Relaxed structures: amorphous SiO2/HfO2 with an oxide layer of 75% Pa and 25% Ta

Each slab has the added oxide between SiO2 below and HfO2 above. Learned potentials melted, quenched and relaxed it. DFT then relaxed only its middle, for up to 12 steps.

A slab (Hf24O116Pa6Si24Ta2), relaxed in r2SCAN:
172
Lattice="10.5 0 0 0 10.5 0 0 0 30" pbc="T T F"
O 4.976 3.59 5.424
O 7.311 4.863 5.476
O 5.118 6.359 5.485
O 6.064 8.851 5.537
O 5.819 0.955 5.626
O 8.697 2.614 5.73
O 8.28 0.032 5.757
O 0.345 1.408 5.803
O 3.318 1.573 5.903
Si 5.746 4.946 5.941
O 3.46 8.271 6.14
Si 4.845 2.131 6.176
O 9.864 5.05 6.234
Si 5.002 7.804 6.214
Si 6.719 10.214 6.161
Si 9.296 1.217 6.307
Si 8.514 4.124 6.288
Si 1.825 1.175 6.481
O 1.703 10.051 6.486
O 1.164 7.209 6.692
Si 2.095 8.552 6.966
Si 0.31 5.913 7.266
O 5.679 4.941 7.573
O 5.481 2.404 7.686
O 1.847 2.175 7.769
O 7.958 3.794 7.785
O 5.318 7.782 7.814
O 6.62 9.999 7.799
O 9.252 0.925 7.936
O 1.253 4.799 7.998
Si 6.4 3.652 8.257
O 9.771 6.56 8.291
O 2.117 8.838 8.565
Si 1.799 3.466 8.747
Si 5.643 9.071 8.748
O 8.858 8.914 8.965
O 4.357 10.012 9.066
O 3.316 3.722 9.248
Si 8.961 0.036 9.29
Si 9.44 7.536 9.536
Si 2.919 9.695 9.676
O 5.981 3.616 9.822
O 2.188 0.584 9.892
O 0.891 2.9 9.991
O 7.661 0.368 10.212
O 10.16 0.475 10.296
O 5.958 8.546 10.265
Si 4.456 3.66 10.41
O 8.321 6.809 10.44
O 0.188 7.912 10.51
Si 0.962 1.372 10.583
O 3.405 9.049 11.109
O 4.29 5.035 11.25
O 1.925 6.208 11.307
O 4.125 2.49 11.489
Si 5.025 9.149 11.485
O 8.021 4.524 11.643
O 5.54 0.189 11.712
Si 7.142 0.539 11.748
Si 0.749 7.179 11.843
Si 8.426 6.068 11.861
O 1.359 1.394 12.153
O 7.416 2.058 12.175
Si 3.012 5.377 12.168
O 10.024 6.163 12.346
Si 8.124 3.366 12.759
O 2.258 4.097 12.846
O 5.139 8.454 12.921
O 7.771 10.07 12.883
O 7.5 6.655 13.026
O 1.182 8.122 13.071
Pa 3.054 1.929 13.242
O 9.698 3.29 13.162
O 3.554 6.338 13.324
O 7.358 3.755 14.158
Pa 0.418 4.448 14.479
Pa 3.808 7.99 14.469
Si 8.11 9.924 14.493
O 9.677 9.554 14.562
O 3.456 10.293 14.592
O 1.524 2.46 14.722
O 1.404 6.139 14.778
O 3.922 2.869 14.879
O 9.385 6.23 14.997
Hf 0.275 7.968 14.991
Pa 7.309 6.403 15.14
O 7.765 0.927 15.173
O 5.339 6.558 15.2
O 7.311 8.677 15.215
Ta 7.774 2.742 15.875
O 9.445 3.38 15.941
O 1.97 8.55 16.021
Ta 2.634 2.659 16.379
O 6.691 4.35 16.459
O 4.623 8.642 16.486
O 1.513 4.239 16.604
Hf 3.331 10.201 16.684
O 1.605 1.105 16.777
O 10.064 8.04 16.884
O 4.181 1.479 16.968
O 7.255 6.605 17.637
O 7.504 2.29 17.736
Hf 6.175 4.784 18.329
Pa 6.057 8.225 18.263
O 2.41 2.904 18.43
O 2.173 6.33 18.384
Pa 0.841 8.085 18.395
O 2.203 9.896 18.438
O 7.271 9.997 18.37
O 4.861 6.326 18.477
O 4.728 10.049 18.522
O 10.284 2.873 18.605
O 10.112 6.126 18.563
O 10.127 10.081 18.619
Hf 6.052 1.204 18.733
O 5.159 3.081 18.69
Hf 1.02 4.609 18.685
Hf 0.952 1.162 18.833
O 7.673 4.629 19.654
O 7.59 8.027 19.912
Hf 8.863 2.884 20.028
Hf 3.492 6.381 20.034
Hf 8.83 6.369 20.044
Hf 8.679 9.92 19.969
O 7.567 1.264 20.149
Hf 3.646 2.988 20.084
Hf 3.445 9.864 20.117
O 2.319 8.127 20.204
O 2.349 1.162 20.28
O 2.323 4.631 20.254
O 10.05 8.122 20.415
O 4.861 8.187 20.39
O 4.886 1.188 20.483
O 10.091 1.19 20.525
O 10.087 4.604 20.547
O 4.848 4.732 20.543
O 3.705 9.925 22.149
O 8.954 9.924 22.148
O 3.705 2.916 22.157
O 8.956 2.912 22.156
O 3.707 6.409 22.151
O 8.955 6.414 22.151
O 6.231 2.911 22.345
O 0.978 6.411 22.349
O 0.978 9.916 22.345
O 6.227 9.91 22.349
O 0.981 2.914 22.355
O 6.229 6.407 22.352
Hf 5.112 1.161 22.637
Hf 10.362 1.164 22.64
Hf 5.112 4.658 22.642
Hf 10.364 4.661 22.643
Hf 5.118 8.159 22.639
Hf 10.365 8.164 22.636
Hf 2.449 2.913 23.743
Hf 7.695 2.908 23.738
Hf 2.45 6.411 23.734
Hf 7.7 6.408 23.737
Hf 2.449 9.916 23.733
Hf 7.7 9.913 23.734
O 3.738 1.164 24.111
O 8.987 1.161 24.112
O 3.74 4.663 24.115
O 8.988 4.663 24.111
O 3.742 8.165 24.104
O 8.992 8.165 24.105
O 1.296 1.161 24.166
O 6.545 1.161 24.163
O 1.3 4.665 24.169
O 6.548 4.657 24.167
O 1.303 8.164 24.157
O 6.553 8.159 24.163

A slab (Hf24O116Pa6Si24Ta2), relaxed in r2SCAN:
172
Lattice="10.5 0 0 0 10.5 0 0 0 31" pbc="T T F"
O 4.485 0.013 5.336
O 4.401 7.62 5.399
O 4.502 2.638 5.882
Si 3.951 9.093 5.935
O 2.312 8.982 5.976
O 3.802 5.15 6.078
Si 5.057 1.201 6.333
O 6.688 1.162 6.498
O 2.048 3.235 6.71
Si 3.596 3.694 6.726
Si 4.222 6.594 6.679
O 0.42 6.954 7.113
Si 1.615 8.083 7.185
O 10.227 4.294 7.335
O 8.996 0.065 7.385
O 5.656 6.439 7.422
O 4.698 9.013 7.399
O 8.428 6.353 7.611
O 2.917 7.122 7.594
Si 7.608 0.792 7.814
Si 0.862 3.185 7.81
O 4.47 0.941 7.85
Si 9.959 5.845 7.852
O 0.477 1.61 7.993
O 0.916 9.347 7.986
Si 10.395 0.1 8.247
O 4.059 3.789 8.274
Si 6.963 6.134 8.314
Si 5.059 10.08 8.546
O 6.933 4.547 8.604
O 8.03 2.126 8.685
O 6.671 10.283 8.713
O 1.39 3.783 9.237
Si 7.13 3.204 9.448
O 10.324 5.858 9.435
O 5.728 2.469 9.713
Si 4.204 3.006 9.72
O 9.816 10.496 9.725
O 6.749 6.849 9.811
O 4.538 9.804 10.002
O 3.225 1.805 10.225
Si 0.901 4.959 10.267
O 2.125 5.852 10.809
O 7.871 3.493 10.854
O 8.189 8.617 10.852
O 4.144 3.905 11.044
Si 9.471 9.56 10.958
O 0.22 8.598 11.246
Si 7.014 7.577 11.282
O 1.753 0.122 11.388
Si 5.307 10.066 11.399
O 6.655 0.463 11.496
O 2.844 8.243 11.509
O 0.191 4.295 11.554
Si 2.893 1.196 11.713
Si 2.963 6.686 11.93
O 5.775 8.582 11.877
O 4.492 6.13 11.962
Si 1.573 9.137 11.956
O 9.243 0.15 12.146
O 4.2 0.343 12.299
Si 7.593 3.502 12.418
Si 4.574 4.569 12.434
O 7.348 6.751 12.618
Si 7.772 0.541 12.689
O 6.154 4.197 12.757
O 2.375 2.163 12.891
O 10.334 6.56 12.921
Si 10.258 4.956 12.974
O 7.725 2.084 13.187
O 8.679 4.442 13.172
O 2.485 6.569 13.45
O 1.287 9.105 13.536
O 3.666 4.216 13.714
O 7.525 9.983 13.847
O 0.632 4.279 14.17
Pa 10.128 8.104 14.457
Ta 2.174 3.07 14.602
O 5.218 6.897 14.57
Pa 7.101 5.727 14.725
Pa 5.77 9 14.714
O 5.247 0.454 15.143
O 9.156 6.244 15.07
O 1.151 1.563 15.236
Hf 3.045 6.989 15.297
O 6.191 3.85 15.456
O 7.524 7.942 15.474
O 3.627 8.887 15.497
O 1.048 6.946 15.737
O 3.541 2.571 15.79
O 10.402 9.475 15.862
O 8.724 4.072 16.112
O 8.912 1.131 16.186
Hf 7.583 2.548 16.462
O 1.506 4.192 16.548
Hf 10.327 5.298 16.49
O 3.722 5.758 16.647
Ta 0.204 0.779 16.711
O 6.6 5.963 16.816
Pa 4.112 0.418 16.918
Hf 4.662 4.058 16.908
O 5.753 9.11 16.938
O 5.687 2.053 17.255
O 2.072 0.083 17.52
O 9.477 7.056 17.735
Pa 7.233 7.594 17.79
O 0.492 2.166 17.971
O 3.494 3.045 18.382
O 10.039 4.613 18.393
O 7.919 2.391 18.452
O 10.199 10.281 18.457
O 5.694 4.337 18.627
Hf 1.628 3.68 18.697
O 4.697 0.47 18.93
O 7.449 9.287 19.041
O 1.642 5.762 19.166
O 3.244 8.804 19.187
O 5.333 7.197 19.333
Hf 5.545 2.413 19.372
O 7.9 5.933 19.546
Hf 1.499 9.805 19.463
Hf 10.119 6.528 19.605
Hf 8.661 0.455 19.665
Hf 8.627 3.804 19.755
Hf 3.129 6.943 19.936
O 0.992 8.006 20.235
O 6.713 0.986 20.44
Pa 5.601 9.398 20.441
Hf 6.061 5.608 20.539
O 9.457 2.13 20.607
O 1.673 3.163 20.718
O 6.844 3.639 20.739
O 4.062 5.158 20.721
O 10.014 4.875 20.8
O 9.438 9.814 20.925
O 1.553 0.34 21.147
O 4.458 2.377 21.093
O 6.64 7.956 21.518
O 9.432 7.161 21.638
O 4.17 10.195 21.559
O 3.469 7.52 21.773
Hf 0.464 1.994 22.059
Hf 3.204 3.758 22.074
Hf 5.849 1.866 22.512
O 6.467 5.678 22.533
Hf 10.395 8.951 22.5
Hf 0.046 5.513 22.634
O 6.613 10.407 22.648
O 2.069 5.278 22.793
Hf 2.972 0.186 23.028
O 10.162 3.611 23.075
Hf 7.835 7.23 23.11
O 10.121 0.443 23.171
O 2.22 2.115 23.201
O 4.854 3.739 23.302
O 1.687 9.242 23.332
O 7.642 2.318 23.366
O 0.6 7.152 23.58
Hf 2.692 7.31 23.584
O 8.777 8.909 23.727
O 8.898 5.652 23.816
O 4.689 0.929 23.852
Hf 8.41 0.567 24.286
Hf 5.496 5.452 24.326
O 3.808 9.043 24.284
Hf 5.728 9.494 24.265
O 6.294 7.522 24.436
Hf 8.534 3.694 24.501
O 3.742 6.183 24.828
O 6.88 4.453 25.3
O 9.133 2.039 25.405
O 6.968 10.375 25.456

A slab (Hf24O116Pa6Si24Ta2), relaxed in r2SCAN:
172
Lattice="10.5 0 0 0 10.5 0 0 0 30" pbc="T T F"
O 0.985 2.749 5.38
O 1.237 5.369 5.507
O 4.037 5.784 5.578
O 2.299 7.861 5.732
O 2.121 0.061 5.754
O 10.129 0.573 5.755
O 9.185 4.072 5.963
Si 1.067 1.28 6.089
O 7.373 2.01 6.142
Si 0.334 4.105 6.077
O 6.572 4.59 6.066
Si 2.515 6.272 6.055
O 6.233 7.219 6.126
O 8.583 8.67 6.059
Si 5.492 5.781 6.392
Si 7.741 3.559 6.594
Si 1.964 9.177 6.629
O 6.373 9.893 6.599
Si 9.562 9.841 6.667
Si 7.108 8.425 6.758
Si 7.122 0.737 7.157
O 0.416 9.106 7.179
O 8.574 0.166 7.684
O 1.441 1.63 7.658
O 0.587 4.054 7.678
O 2.531 6.176 7.672
O 5.068 5.57 7.952
O 2.905 9.26 7.955
O 7.752 3.458 8.249
O 3.155 3.699 8.223
O 7.347 8.009 8.318
O 6.284 1.317 8.414
Si 1.657 3.068 8.394
Si 3.575 5.255 8.507
Si 7.011 2.456 9.319
Si 2.92 9.075 9.53
O 9.258 9.108 9.61
Si 8.125 7.942 9.749
O 1.393 8.839 9.894
O 1.457 2.872 9.966
O 3.281 5.794 9.992
O 8.904 6.522 9.956
O 8.005 1.625 10.336
O 6.019 3.292 10.3
O 4.13 9.098 10.435
Si 0.039 9.426 10.521
O 0.272 0.494 10.848
O 10.197 4.439 10.902
O 7.247 8.11 11.106
Si 1.029 3.637 11.316
Si 9.079 5.55 11.25
Si 2.764 5.995 11.523
O 7.667 4.87 11.562
Si 6.496 3.807 11.787
Si 7.752 1.188 11.884
O 2.23 4.516 11.921
O 1.505 6.945 11.904
O 10.209 8.742 11.919
O 4.005 6.678 12.239
O 6.865 10.394 12.18
Si 0.216 0.996 12.395
O 0.723 2.549 12.481
O 7.104 2.499 12.584
O 9.578 6.3 12.595
Si 7.002 8.802 12.573
Si 0.206 7.454 12.746
O 9.118 1.027 12.762
O 5.365 4.341 12.756
O 5.696 8.238 13.341
O 1.091 0.179 13.412
Si 4.175 7.701 13.48
O 8.2 8.604 13.647
O 3.165 8.918 13.709
O 3.515 2.768 13.886
O 0.356 7.945 14.287
Ta 5.021 3.738 14.585
O 3.761 6.692 14.73
Hf 1.767 9.563 14.947
O 9.138 3.971 15.031
O 1.386 4.818 14.985
Pa 1.81 2.639 15.127
O 10.347 1.573 15.231
O 6.15 2.463 15.181
Pa 8.37 1.962 15.274
O 5.873 5.324 15.335
Ta 8.921 8.68 15.474
O 8.631 6.721 15.566
O 8.096 10.369 15.551
O 2.431 0.778 15.758
O 3.758 3.801 16.181
Pa 10.201 5.228 16.248
O 0.052 9.223 16.412
Pa 3.423 6.045 16.647
O 2.609 8.632 16.649
Hf 6.832 6.357 16.778
O 0.964 3.38 17.003
O 1.262 6.521 17.085
O 5.056 7.547 17.064
O 7.808 8.345 17.12
O 8.149 2.41 17.251
O 8.142 5.064 17.496
O 5.269 5.133 17.794
Pa 1.364 8.515 18.256
O 5.846 1.432 18.457
Pa 4.745 3.211 18.498
O 2.873 4.624 18.591
O 10.26 4.808 18.698
O 2.881 2.003 18.803
Hf 8.531 3.561 18.846
O 3.102 7.091 18.776
O 9.979 7.582 18.843
O 10.102 2.224 18.998
O 6.674 6.887 18.975
Hf 4.864 8.179 19.001
Hf 1.282 3.375 19.062
Hf 8.102 8.42 19.16
O 3.502 9.62 19.283
O 6.605 3.661 19.493
O 8.571 10.293 19.588
O 1.041 10.165 19.71
O 6.276 9.409 19.771
Hf 6.61 0.848 20.188
Hf 2.93 0.706 20.32
Hf 10.036 0.863 20.387
Hf 2.974 5.807 20.402
Hf 10.119 6.071 20.367
O 4.594 4.557 20.532
O 8.421 4.899 20.526
Hf 6.438 5.5 20.47
O 1.278 4.699 20.659
O 4.756 1.631 20.792
O 8.247 1.992 20.813
O 4.777 7.139 20.793
O 1.34 7.268 20.797
O 1.334 1.982 20.865
O 8.429 7.431 20.89
O 3.04 0.805 22.485
O 6.549 0.808 22.483
O 10.05 0.808 22.478
O 3.038 6.057 22.487
O 6.547 6.062 22.483
O 10.045 6.061 22.489
O 3.043 3.329 22.685
O 6.546 3.333 22.675
O 10.044 3.335 22.677
O 3.053 8.582 22.682
O 6.552 8.585 22.673
O 10.055 8.583 22.681
Hf 1.292 2.215 22.968
Hf 4.796 2.217 22.97
Hf 8.297 2.217 22.964
Hf 1.302 7.466 22.975
Hf 4.802 7.468 22.968
Hf 8.302 7.468 22.969
Hf 3.044 4.8 24.07
Hf 6.547 4.802 24.064
Hf 10.044 4.801 24.07
Hf 3.053 10.051 24.07
Hf 6.555 10.05 24.065
Hf 10.055 10.053 24.066
O 1.296 0.84 24.439
O 4.798 0.842 24.438
O 8.306 0.842 24.434
O 1.296 6.09 24.447
O 4.794 6.092 24.436
O 8.293 6.094 24.442
O 1.29 3.649 24.497
O 4.798 3.653 24.495
O 8.294 3.651 24.493
O 1.307 8.898 24.502
O 4.808 8.901 24.497
O 8.302 8.901 24.495

A slab (Hf24O116Pa6Si24Ta2), relaxed in r2SCAN:
172
Lattice="10.5 0 0 0 10.5 0 0 0 30" pbc="T T F"
O 5.09 1.649 5.381
O 2.459 2.173 5.396
O 3.092 10.142 5.363
O 7.808 2.2 5.646
O 2.63 7.328 5.67
Si 3.602 1.123 5.866
O 6.095 4.151 5.907
O 10.441 2.784 5.96
O 9.418 0.23 6.124
Si 6.279 2.517 6.097
O 2.141 4.635 6.054
O 0.182 6.115 6.116
Si 3.26 8.761 6.213
Si 1.507 3.139 6.293
Si 9.194 1.832 6.422
Si 1.749 6.162 6.446
O 4.846 8.746 6.437
O 8.343 5.433 6.553
O 9.32 8.074 6.68
Si 6.777 5.261 6.898
O 6.265 6.781 6.853
O 7.219 9.412 6.976
Si 9.443 6.507 7.052
Si 8.832 9.543 7.077
Si 6.088 8.315 7.343
O 3.617 1.126 7.497
O 6.202 2.205 7.696
O 2.619 8.9 7.691
O 1.699 2.822 7.888
O 8.988 1.961 8.047
O 1.749 6.509 8.054
O 6.53 4.688 8.397
Si 3.077 2.262 8.524
O 4.138 3.494 8.624
O 9.324 9.931 8.575
O 9.465 6.393 8.683
Si 5.746 3.326 8.774
Si 2.61 7.685 8.766
O 5.972 8.357 8.976
O 3.969 6.852 9.079
Si 9.28 0.91 9.213
O 0.17 1.355 9.811
O 2.756 1.571 9.963
Si 5.228 7.298 9.983
O 6.12 2.713 10.197
O 2.25 8.455 10.155
O 8.132 0.962 10.3
Si 9.616 6.25 10.326
O 0.084 4.932 10.511
O 5.688 5.905 10.67
O 5.707 0.172 10.793
Si 1.382 1.427 10.827
Si 6.725 1.402 10.891
O 8.175 5.805 10.903
O 10.029 7.492 11.312
O 5.004 8.149 11.323
Si 2.309 9.231 11.587
O 1.262 10.488 11.625
O 1.226 2.761 11.725
Si 6.846 5.572 11.751
Si 0.189 4.018 11.855
Si 5.164 9.643 11.91
O 3.615 10.002 12.134
O 9.252 3.354 12.18
O 6.721 4.074 12.3
O 7.041 1.714 12.458
O 1.893 8.113 12.692
Si 7.878 3.174 13.034
O 0.752 5.087 12.956
O 6.773 6.442 13.136
O 6.106 9.654 13.2
O 8.84 9.862 13.188
Pa 10.216 8.415 13.419
O 3.198 4.004 13.476
Pa 2.523 5.989 13.73
Ta 7.317 0.317 14.172
O 8.308 2.097 14.281
O 8.148 4.474 14.296
O 8.93 7.065 14.398
Si 7.662 6.071 14.456
O 0.612 2.808 14.718
O 3.097 1.211 14.947
Ta 2.419 2.979 14.918
O 4.199 6.474 14.892
O 1.057 7 14.92
O 0.563 9.72 15.042
O 5.815 1.041 15.071
O 2.202 4.837 15.654
Hf 9.235 3.251 15.759
O 7.944 10.122 15.775
O 6.949 6.236 15.917
O 4.621 3.496 16.106
Hf 4.574 1.459 16.5
O 9.997 1.549 16.641
O 9.524 5.067 16.629
Pa 1.149 0.267 16.689
Pa 4.742 5.579 16.735
Hf 0.857 6.046 16.752
O 2.385 2.454 16.889
O 7.807 2.651 16.901
O 3.235 0.032 17.361
O 2.701 6.599 17.424
Hf 8.17 0.783 17.466
O 10.14 7.428 17.605
Hf 8.208 6.336 17.822
O 6.048 0.817 17.901
O 6.671 5.061 18.263
O 5.055 7.092 18.279
O 9.935 10.18 18.273
O 1.078 4.587 18.377
O 3.991 4.483 18.623
O 1.715 8.851 18.637
O 7.679 8.069 18.735
Hf 2.454 3.146 18.82
O 1.282 1.362 18.854
Hf 3.003 7.325 19.249
Hf 2.861 0.004 19.434
O 8.135 1.201 19.429
O 4.043 1.716 19.464
O 9.27 6.02 19.549
Pa 10.153 8.387 19.64
O 4.118 9.034 19.8
Hf 6.159 1.239 19.918
Hf 5.986 8.148 20.017
Pa 5.56 4.894 20.113
Hf 10.134 1.116 20.232
Hf 0.134 4.72 20.224
O 9.685 3.041 20.282
O 1.424 6.636 20.409
O 4.305 6.515 20.602
O 6.562 3.077 20.654
O 1.801 3.351 20.67
O 6.882 6.477 20.727
O 9.303 9.781 20.736
O 6.542 9.961 20.674
O 1.386 10.184 20.736
O 0.308 1.294 22.319
O 5.557 1.289 22.33
O 0.303 4.789 22.319
O 5.553 4.784 22.332
O 0.305 8.291 22.32
O 5.554 8.28 22.332
O 2.837 1.288 22.514
O 8.085 1.286 22.524
O 2.833 4.793 22.517
O 8.08 4.784 22.532
O 2.835 8.291 22.516
O 8.083 8.286 22.527
Hf 1.719 3.04 22.798
Hf 6.969 3.034 22.819
Hf 1.718 6.541 22.8
Hf 6.968 6.535 22.819
Hf 1.72 10.041 22.8
Hf 6.972 10.036 22.814
Hf 4.303 1.287 23.911
Hf 9.561 1.287 23.909
Hf 4.302 4.788 23.913
Hf 9.56 4.785 23.911
Hf 4.302 8.287 23.913
Hf 9.559 8.287 23.91
O 0.356 3.04 24.276
O 3.156 3.039 24.327
O 5.598 3.034 24.291
O 8.413 3.034 24.344
O 0.355 6.538 24.277
O 3.156 6.541 24.332
O 5.599 6.532 24.291
O 8.414 6.538 24.34
O 0.354 10.042 24.275
O 3.155 10.039 24.335
O 5.598 10.036 24.282
O 8.412 10.038 24.341

A slab (Hf24O116Pa6Si24Ta2), relaxed in r2SCAN:
172
Lattice="10.5 0 0 0 10.5 0 0 0 30" pbc="T T F"
O 4.387 8.602 5.42
O 2.157 7.042 5.559
O 7.006 9.18 5.585
O 1.742 9.541 5.638
O 4.971 0.527 5.83
O 9.665 8.575 5.847
Si 2.89 8.423 5.995
Si 5.517 9.542 6.136
O 10.315 5.756 6.239
O 5.868 2.868 6.274
O 2.182 4.626 6.299
O 7.888 6.806 6.343
O 10.125 0.453 6.367
O 8.047 4.34 6.444
Si 8.16 8.385 6.418
Si 1.388 6 6.537
Si 0.329 9.527 6.457
O 3.144 2.26 6.582
Si 4.702 1.822 6.741
O 0.4 2.81 6.758
Si 8.85 5.644 6.908
Si 1.938 3.24 7.062
Si 7.188 3.207 7.166
Si 9.874 1.693 7.339
O 8.286 2.009 7.321
O 3.113 8.473 7.612
O 5.635 9.435 7.75
O 8.072 8.752 8.012
O 0.643 9.047 7.995
O 1.496 6.551 8.068
O 4.987 1.571 8.333
O 8.966 5.626 8.531
Si 1.843 8.073 8.536
O 1.97 3.516 8.647
O 6.578 3.609 8.636
O 10.328 1.296 8.824
Si 6.776 9.222 8.876
Si 5.497 2.705 9.394
O 7.167 0.043 9.752
O 4.193 3.453 9.897
Si 2.634 3.104 10.033
Si 9.138 5.679 10.134
O 1.748 7.966 10.123
O 6.5 8.154 10.089
Si 0.464 1.21 10.31
O 2.053 1.609 10.257
O 6.204 2.191 10.727
O 0.096 5.268 10.682
O 8.862 7.191 10.654
O 0.428 10.159 10.745
O 8.039 4.721 10.89
Si 6.633 0.72 11.127
Si 1.571 9.141 11.222
O 3.074 9.721 11.178
O 2.247 3.972 11.297
Si 7.503 7.76 11.322
O 10.202 2.088 11.447
O 5.404 10.405 11.739
Si 1.116 4.913 11.884
O 6.804 6.607 12.228
Si 7.308 5.058 12.311
O 7.669 0.914 12.364
O 7.966 8.909 12.36
Si 3.951 10.239 12.399
O 1.928 6.166 12.513
O 6.053 4.111 12.711
O 1.273 8.745 12.748
O 3.199 1.104 12.92
O 0.473 4.151 13.156
Si 8.163 10.177 13.347
Pa 9.711 2.443 13.535
O 8.388 4.835 13.515
O 9.61 0.256 13.739
O 4.103 9.216 13.665
Pa 1.912 7.356 14.185
O 5.446 1.302 14.251
Si 2.82 1.619 14.399
O 10.313 6.869 14.361
O 1.211 1.913 14.531
O 7.948 2.488 14.685
Pa 5.947 3.272 14.664
O 4.024 6.569 14.721
O 7.305 9.909 14.727
O 3.37 3.122 14.823
Hf 5.115 10.143 15.225
O 3.202 0.489 15.549
O 6.634 5.454 15.462
Pa 9.029 5.815 15.524
O 10.146 3.934 15.641
Hf 1.618 3.766 15.872
O 1.665 8.664 15.867
O 1.745 5.828 16.018
Ta 5.268 6.598 16.032
O 5.823 8.366 16.187
O 8.893 7.948 16.544
O 9.677 0.192 16.623
O 5.712 2.978 16.651
Hf 7.873 9.717 16.807
O 5.923 0.286 16.985
O 1.47 1.982 17.015
Pa 1.159 10.305 16.972
O 8.583 5.656 17.525
O 4.403 5.885 17.487
O 2.394 4.109 17.743
Hf 2.426 6.289 17.982
Hf 5.991 1.873 18.298
O 3.24 8.156 18.33
O 7.85 0.68 18.462
O 0.165 8.937 18.476
Hf 9.2 7.302 18.598
O 7.568 8.639 18.596
O 2.926 0.479 18.675
O 0.51 6.316 18.689
Ta 2.186 2.408 18.804
O 7.534 3.16 18.796
O 0.259 3.425 18.837
O 4.137 2.771 18.944
O 0.621 0.984 19.216
Hf 9.26 2.023 19.255
O 5.617 0.385 19.793
Pa 3.97 9.414 19.842
O 5.73 5.599 19.935
O 2.528 5.602 19.952
Hf 4.205 4.421 20.249
Hf 0.383 4.861 20.185
O 9.017 5.809 20.156
Hf 7.386 9.837 20.197
Hf 7.376 4.566 20.266
Hf 0.234 9.776 20.312
O 9.07 0.547 20.637
O 2.131 3.128 20.635
O 9.182 8.472 20.643
O 5.721 8.518 20.71
O 2.071 8.843 20.726
O 5.798 3.205 20.816
O 9.189 3.318 20.792
O 0.429 4.446 22.37
O 3.929 4.446 22.371
O 7.431 4.443 22.37
O 0.437 9.697 22.366
O 3.936 9.691 22.366
O 7.431 9.695 22.369
O 0.43 1.92 22.564
O 3.933 1.918 22.557
O 7.428 1.917 22.561
O 0.426 7.169 22.564
O 3.93 7.167 22.567
O 7.434 7.165 22.558
Hf 2.181 3.035 22.85
Hf 2.179 8.283 22.849
Hf 9.18 8.285 22.849
Hf 5.679 3.037 22.852
Hf 9.178 3.035 22.852
Hf 5.683 8.283 22.851
Hf 3.933 0.447 23.948
Hf 0.432 0.448 23.95
Hf 7.429 0.45 23.952
Hf 0.425 5.697 23.955
Hf 3.927 5.697 23.957
Hf 7.431 5.699 23.954
O 2.178 4.402 24.326
O 5.677 4.405 24.327
O 9.178 4.405 24.325
O 2.185 9.652 24.321
O 5.684 9.655 24.323
O 9.184 9.658 24.317
O 2.184 1.593 24.373
O 5.678 1.598 24.38
O 9.178 1.598 24.379
O 2.174 6.844 24.379
O 5.683 6.846 24.378
O 9.176 6.849 24.385
